Relaxed surfaces of AlInSb2 (Pna21)

Miller indices refer to the conventional cell with roughly a = 7.7 Å, b = 8.9 Å, c = 7.3 Å. A slab's termination, or an adsorbate's site, needn't be the most stable one. Unless it was free, the lattice is the bulk crystal's, which may come from another functional.

A (010) slab (8 Al, 8 In and 16 Sb atoms), relaxed in r2SCAN+rVV10:
32
Lattice="7.3614 0 0 0 7.7222 0 0 0 30.1332" pbc="T T F"
Sb 6.572 7.153 6.917
Sb 2.681 4.278 7.087
Al 0.242 4.923 7.823
In 3.968 6.652 7.784
In 7.316 0.6 9.39
Al 3.598 3.299 9.394
Sb 6.297 3.257 9.4
Sb 2.787 0.745 9.592
Sb 2.785 4.577 11.604
In 7.314 4.511 11.744
Al 3.63 7.109 11.739
Sb 6.311 7.154 11.776
Sb 2.628 0.57 13.892
Al 7.318 0.612 13.938
In 3.64 3.201 13.914
Sb 6.464 3.132 14.054
Sb 6.464 6.993 16.08
Sb 2.628 4.431 16.242
Al 7.318 4.473 16.195
In 3.64 7.062 16.219
In 7.314 0.65 18.39
Al 3.63 3.248 18.394
Sb 6.311 3.293 18.357
Sb 2.785 0.716 18.529
Sb 2.787 4.606 20.541
In 7.316 4.461 20.743
Sb 6.297 7.118 20.733
Al 3.598 7.16 20.739
Al 0.242 1.062 22.31
In 3.968 2.791 22.349
Sb 2.681 0.417 23.046
Sb 6.572 3.292 23.216

A (100) slab (8 Al, 8 In and 16 Sb atoms), relaxed in r2SCAN+rVV10:
32
Lattice="7.3614 0 0 0 8.9257 0 0 0 27.3602" pbc="T T F"
Sb 6.661 7.723 6.882
Sb 6.454 3.44 6.989
In 4.087 7.787 7.823
Al 4.047 3.38 7.909
In 7.183 1.113 8.442
Sb 2.574 5.499 8.448
Al 7.192 5.587 8.415
Sb 2.724 1.201 8.617
Sb 6.465 5.66 10.997
Sb 6.299 1.033 11.143
In 3.634 5.57 11.121
Al 3.624 1.117 11.153
Al 7.291 7.806 12.343
Sb 2.605 7.894 12.343
In 7.297 3.351 12.384
Sb 2.764 3.256 12.487
Sb 6.445 7.719 14.873
Al 3.61 3.343 15.017
Sb 6.286 3.431 15.018
In 3.616 7.814 14.976
In 7.315 1.107 16.24
Sb 2.618 5.496 16.217
Al 7.305 5.58 16.207
Sb 2.784 1.197 16.363
Sb 6.405 5.664 18.744
Sb 6.254 1.036 18.913
Al 3.512 1.124 18.945
In 3.503 5.575 18.918
In 0.406 3.324 19.537
Al 0.366 7.843 19.451
Sb 2.774 7.903 20.371
Sb 2.98 3.26 20.479

A (110) slab (8 Al, 8 In and 16 Sb atoms), relaxed in r2SCAN+rVV10 with the first 12 atoms held:
32
Lattice="7.3614 0 0 0 11.8026 0 0 0 25.04" pbc="T T F"
Sb 6.512 2.117 10.457
In 3.686 2.085 10.563
Sb 2.832 8.958 11.543
In 0.006 8.848 11.559
Sb 6.512 6.2 12.03
In 3.686 6.31 12.014
In 0.006 1.27 13.01
Sb 2.832 1.238 13.117
Al 3.679 10.547 13.506
Sb 6.351 10.51 13.598
Al 7.36 5.456 14.442
Sb 2.671 5.359 14.466
Sb 2.977 8.174 7.06
Sb 6.428 5.248 7.562
In 0.356 7.697 7.848
Al 4.017 6.064 8.203
Sb 2.858 0.463 8.382
Al 3.587 9.802 9.108
Sb 6.32 9.813 9.071
Al 0.423 0.192 9.192
Sb 2.661 4.648 9.965
Al 7.321 4.643 10.001
Al 3.65 2.921 15.038
Sb 6.346 3.046 14.962
In 4.1 7.326 15.848
Sb 2.635 9.711 15.838
Al 7.27 9.559 15.937
Sb 6.73 7.006 16.549
In 0.372 1.563 16.917
In 4.082 11.696 17.23
Sb 2.947 2.416 17.566
Sb 6.652 11.07 18.075

A (120) slab (12 Al, 12 In and 24 Sb atoms), relaxed in r2SCAN+rVV10:
48
Lattice="7.3614 0 0 0 17.8382 0 0 0 23.5719" pbc="T T F"
Sb 2.754 17.824 6.839
Sb 2.953 4.595 6.93
Sb 2.753 13.244 6.995
Sb 2.955 8.932 7.081
In 0.389 4.456 7.893
In 0.346 8.96 7.917
Al 0.342 13.377 7.906
Al 0.394 17.793 7.882
In 3.488 2.228 8.415
In 3.47 15.585 8.43
Al 3.509 6.712 8.483
Al 3.497 11.151 8.489
Sb 6.234 11.269 8.518
Sb 6.386 15.602 8.451
Sb 6.388 2.103 8.63
Sb 6.238 6.692 8.696
Sb 2.594 6.662 11.005
Sb 2.598 2.118 11.119
Sb 2.754 11.253 11.065
Al 7.278 2.206 11.176
Al 7.273 6.652 11.183
In 7.281 11.155 11.192
Sb 2.759 15.629 11.187
In 7.284 15.636 11.186
Al 3.597 0.013 12.395
In 3.603 4.422 12.386
Sb 6.44 4.429 12.385
In 3.6 8.903 12.38
Al 3.593 13.406 12.389
Sb 6.278 0.102 12.453
Sb 6.435 8.805 12.507
Sb 6.274 13.396 12.567
Sb 2.707 0.117 14.942
Sb 2.557 13.366 14.876
Sb 2.706 4.456 15.121
In 7.15 4.473 15.142
Sb 2.553 8.789 15.054
Al 7.177 8.907 15.082
Al 7.19 13.346 15.089
In 7.169 17.83 15.157
Al 4.074 2.265 15.69
Al 4.022 6.681 15.666
In 4.026 11.098 15.655
In 4.07 15.602 15.679
Sb 6.635 11.126 16.491
Sb 6.433 6.814 16.577
Sb 6.634 15.463 16.642
Sb 6.435 2.234 16.733

A (320) slab (20 Al, 20 In and 40 Sb atoms), relaxed in r2SCAN+rVV10:
80
Lattice="7.3614 0 0 0 30.912 0 0 0 23.4753" pbc="T T F"
Sb 6.541 0.536 6.909
Sb 2.658 3.393 6.918
Sb 6.328 8.33 7.049
Sb 2.651 10.963 7.016
Sb 6.556 23.548 7.017
Sb 2.875 26.68 7.044
Sb 2.869 18.785 7.147
Sb 6.345 15.877 7.153
In 3.931 1.057 7.75
Al 0.26 2.759 7.776
Al 0.202 10.494 7.848
In 3.959 24.213 7.781
In 0.283 25.992 7.798
Al 3.881 8.825 7.872
Al 3.913 16.507 7.909
In 0.226 18.263 7.871
In 3.58 4.41 9.398
In 7.265 7.141 9.445
In 3.589 12.114 9.437
Sb 6.431 12.276 9.435
Sb 2.585 14.78 9.39
Al 7.251 14.835 9.435
Sb 2.594 22.398 9.446
Al 7.27 22.602 9.409
Al 3.587 27.647 9.428
In 7.284 30.372 9.429
Sb 6.433 4.412 9.472
Al 3.59 19.905 9.461
Sb 6.272 20.114 9.524
Sb 2.751 7.133 9.556
Sb 6.279 27.711 9.559
Sb 2.758 30.197 9.603
Sb 6.44 23.883 11.617
Sb 2.604 26.47 11.623
Sb 2.6 3.101 11.72
Al 7.275 3.222 11.715
Sb 6.439 15.971 11.724
In 3.596 16.065 11.712
In 3.596 23.817 11.686
Al 7.276 26.431 11.681
Al 3.594 0.621 11.761
Sb 6.281 0.742 11.755
Al 3.596 8.324 11.795
In 7.277 10.938 11.789
In 7.277 18.69 11.763
Sb 2.758 18.783 11.751
Sb 6.285 8.284 11.852
Sb 2.759 10.872 11.858
Sb 6.438 4.558 13.872
Sb 2.598 7.044 13.917
Sb 6.432 27.622 13.92
In 3.603 4.383 14.046
Al 7.268 7.108 14.048
Sb 6.275 12.357 14.029
Sb 2.592 14.641 13.951
Al 7.271 14.85 14.014
Al 3.57 19.92 14.04
Sb 2.75 22.479 14.041
In 7.269 22.641 14.038
In 3.585 27.614 14.03
Sb 2.752 30.343 14.003
Al 3.589 12.153 14.066
Sb 6.266 19.975 14.085
In 7.26 30.345 14.078
In 3.906 16.492 15.604
Al 0.233 18.248 15.567
Al 3.883 24.261 15.628
Al 0.201 25.93 15.604
Al 3.94 1.084 15.699
In 0.25 2.786 15.726
In 3.963 8.763 15.678
In 0.278 10.542 15.694
Sb 6.55 15.969 16.328
Sb 2.664 18.878 16.322
Sb 6.556 8.075 16.431
Sb 2.647 26.424 16.426
Sb 2.875 11.207 16.459
Sb 6.332 23.792 16.459
Sb 6.338 0.45 16.558
Sb 2.86 3.307 16.566

A (210) slab (12 Al, 12 In and 24 Sb atoms), relaxed in r2SCAN+rVV10 with the first 16 atoms held:
48
Lattice="7.3614 0 0 0 19.4501 0 0 0 24.3359" pbc="T T F"
Al 3.679 6.914 10.714
Sb 6.351 6.851 10.791
In 0.006 9.472 10.999
Sb 2.832 9.41 11.092
Sb 6.512 14.468 11.545
In 3.686 14.578 11.563
In 0.006 17.136 11.891
Sb 2.832 17.246 11.909
Sb 6.512 2.854 12.362
In 3.686 2.792 12.454
Al 7.36 5.35 12.74
Sb 2.671 5.413 12.663
Al 3.679 10.487 13.375
Sb 6.351 10.587 13.382
Sb 2.671 12.935 13.616
Al 7.36 13.035 13.622
Sb 6.439 14.841 7.033
Sb 2.951 17.776 7.342
Sb 6.64 3.075 7.758
Al 4.026 15.442 7.848
In 0.315 17.134 8.004
Sb 2.979 6.222 8.214
In 4.054 3.674 8.621
Sb 6.731 10.87 8.609
In 0.39 5.4 8.821
Sb 2.623 13.579 9.086
Al 7.25 13.438 9.173
In 4.122 11.227 9.387
Al 3.675 18.63 9.766
Sb 6.361 18.814 9.837
Sb 2.688 1.661 10.05
Al 7.36 1.849 10.019
Al 3.662 18.106 14.316
Sb 6.361 18.14 14.355
Sb 2.84 1.198 14.636
In 7.355 1.346 14.621
In 0.445 8.763 14.927
Sb 6.462 6.297 15.091
In 3.569 6.486 15.14
In 4.02 14.548 15.486
Al 0.329 16.248 15.623
Sb 3.049 9.229 15.669
Sb 6.66 13.881 16.074
Al 3.988 2.84 16.366
Al 0.331 4.455 16.541
Sb 2.75 16.82 16.469
Sb 6.429 2.249 17.143
Sb 2.767 4.914 17.384

A (110) slab (16 Al, 16 In and 32 Sb atoms), relaxed in r2SCAN+rVV10:
64
Lattice="7.3614 0 0 0 23.6052 0 0 0 26.5066" pbc="T T F"
Sb 2.889 20.918 6.952
Sb 6.546 17.831 7.466
In 0.315 20.353 7.829
In 3.955 18.627 8.132
Sb 2.861 13.147 8.446
Sb 2.951 1.361 8.454
Sb 6.336 10.292 9.017
Al 3.509 22.43 9.083
In 0.342 1.102 9.247
In 0.222 12.768 9.27
Sb 6.233 22.324 9.25
Al 3.902 11.057 9.638
Sb 2.726 5.407 9.714
Al 7.274 17.295 9.976
Sb 2.598 17.135 10.097
Al 3.479 2.966 10.53
Al 3.591 14.677 10.506
Sb 6.219 3.081 10.566
Sb 6.272 14.882 10.569
Al 0.325 5.267 10.682
Sb 2.587 9.623 11.418
Al 7.246 9.69 11.45
Sb 2.591 21.51 11.425
Al 7.271 21.473 11.584
In 3.598 6.985 11.869
Sb 6.431 18.961 11.906
Sb 6.448 7.184 11.995
In 3.595 18.941 12.05
Sb 2.76 2.237 13.008
In 7.266 13.895 13.045
Sb 2.745 13.994 12.962
In 7.283 2.126 13.056
Sb 6.441 11.223 13.498
In 3.602 11.334 13.45
Sb 6.425 23.071 13.545
In 3.585 23.171 13.462
Sb 2.767 6.276 14.511
In 7.276 18.124 14.457
In 7.279 6.475 14.638
Sb 2.75 18.104 14.6
Al 3.59 15.592 14.923
Al 3.565 3.77 15.057
Sb 6.267 3.837 15.089
Sb 6.271 15.555 15.082
Al 4.006 8.193 15.825
Sb 2.538 10.379 15.94
Sb 2.592 22.183 15.937
Al 7.16 10.494 15.977
Al 7.272 22.388 16
Sb 6.279 19.93 16.41
Al 3.593 19.77 16.531
Sb 6.406 8.053 16.792
Al 0.221 2.403 16.869
In 3.902 0.692 17.237
In 4.023 12.358 17.259
Sb 2.552 14.742 17.256
Al 7.19 14.635 17.424
Sb 2.655 3.168 17.49
Sb 6.542 0.313 18.06
Sb 6.631 12.099 18.053
In 0.275 18.438 18.375
In 3.996 16.712 18.678
Sb 2.865 19.234 19.041
Sb 6.57 16.148 19.555

A (210) slab (24 Al, 24 In and 48 Sb atoms), relaxed in r2SCAN+rVV10:
96
Lattice="7.3614 0 0 0 38.9003 0 0 0 25.2184" pbc="T T F"
Sb 6.338 35.085 6.934
Sb 2.645 37.705 7.248
Al 3.91 35.497 7.825
Sb 6.338 3.66 7.931
Sb 6.345 23.056 7.859
Al 0.198 37.124 8.012
Sb 2.855 25.955 8.164
Sb 2.862 6.549 8.252
Sb 6.603 30.776 8.534
Sb 6.559 11.258 8.646
Al 3.925 23.619 8.675
Al 3.906 4.203 8.756
In 0.213 25.349 8.831
In 0.223 5.943 8.927
Sb 2.881 14.331 9.01
In 7.165 33.488 9.143
Sb 6.603 19.102 9.348
Sb 2.686 33.654 9.279
In 4.018 31.175 9.386
In 3.966 11.805 9.522
In 0.288 13.588 9.734
In 3.583 38.58 9.777
Sb 6.426 38.729 9.779
Sb 2.531 21.74 9.898
Sb 2.581 2.326 10.045
Al 7.161 21.643 9.987
Al 7.247 2.368 10.077
In 4.022 19.382 10.272
Al 3.587 26.817 10.579
Sb 6.267 27.045 10.647
Al 3.572 7.371 10.69
Sb 6.26 7.571 10.794
Al 7.252 29.547 10.807
Al 7.28 10.054 10.912
Sb 2.574 29.29 10.87
Sb 2.604 9.847 11.016
Al 3.599 15.018 11.485
Sb 6.253 34.504 11.638
Sb 6.295 15.082 11.693
In 7.274 17.772 11.733
Al 3.569 34.57 11.651
Sb 2.757 17.54 11.973
Sb 2.745 37.074 12.038
In 7.269 37.124 11.954
Sb 6.432 22.647 12.371
In 3.585 22.76 12.368
Sb 6.425 3.201 12.492
In 3.579 3.297 12.517
Sb 2.744 25.447 12.726
In 7.26 25.351 12.701
Sb 2.751 6.001 12.848
In 7.266 5.888 12.851
Sb 6.438 11.108 13.245
Sb 6.425 30.474 13.18
In 3.588 30.424 13.264
In 3.593 10.876 13.485
Sb 2.614 13.566 13.526
Sb 2.573 33.044 13.581
Al 7.25 32.978 13.567
Al 7.28 13.63 13.733
Sb 6.285 18.801 14.202
Al 3.599 18.594 14.306
Sb 6.255 38.258 14.349
Sb 2.579 21.077 14.424
Al 3.571 38.002 14.411
Al 7.253 21.277 14.529
Sb 2.587 1.603 14.572
Al 7.268 1.831 14.639
In 0.342 9.266 14.947
Al 3.566 26.28 15.141
Al 3.48 7.005 15.231
Sb 6.262 26.322 15.174
Sb 6.212 6.908 15.32
Sb 2.745 28.819 15.439
In 7.264 28.969 15.441
In 3.969 15.06 15.485
In 0.285 16.843 15.696
In 0.337 36.373 15.832
Sb 2.922 9.546 15.87
Sb 6.367 33.894 15.94
In 3.484 34.061 16.076
Sb 6.562 14.317 16.208
In 3.903 22.705 16.291
In 3.893 3.299 16.388
Al 0.245 5.029 16.543
Al 0.226 24.445 16.462
Sb 2.879 17.39 16.572
Sb 2.922 36.773 16.684
Sb 6.542 22.099 16.967
Sb 6.536 2.693 17.054
Al 3.879 30.424 17.207
Sb 2.657 24.988 17.288
Sb 2.665 5.592 17.359
Al 0.229 32.052 17.393
Sb 6.326 29.843 17.97
Sb 2.658 32.464 18.285
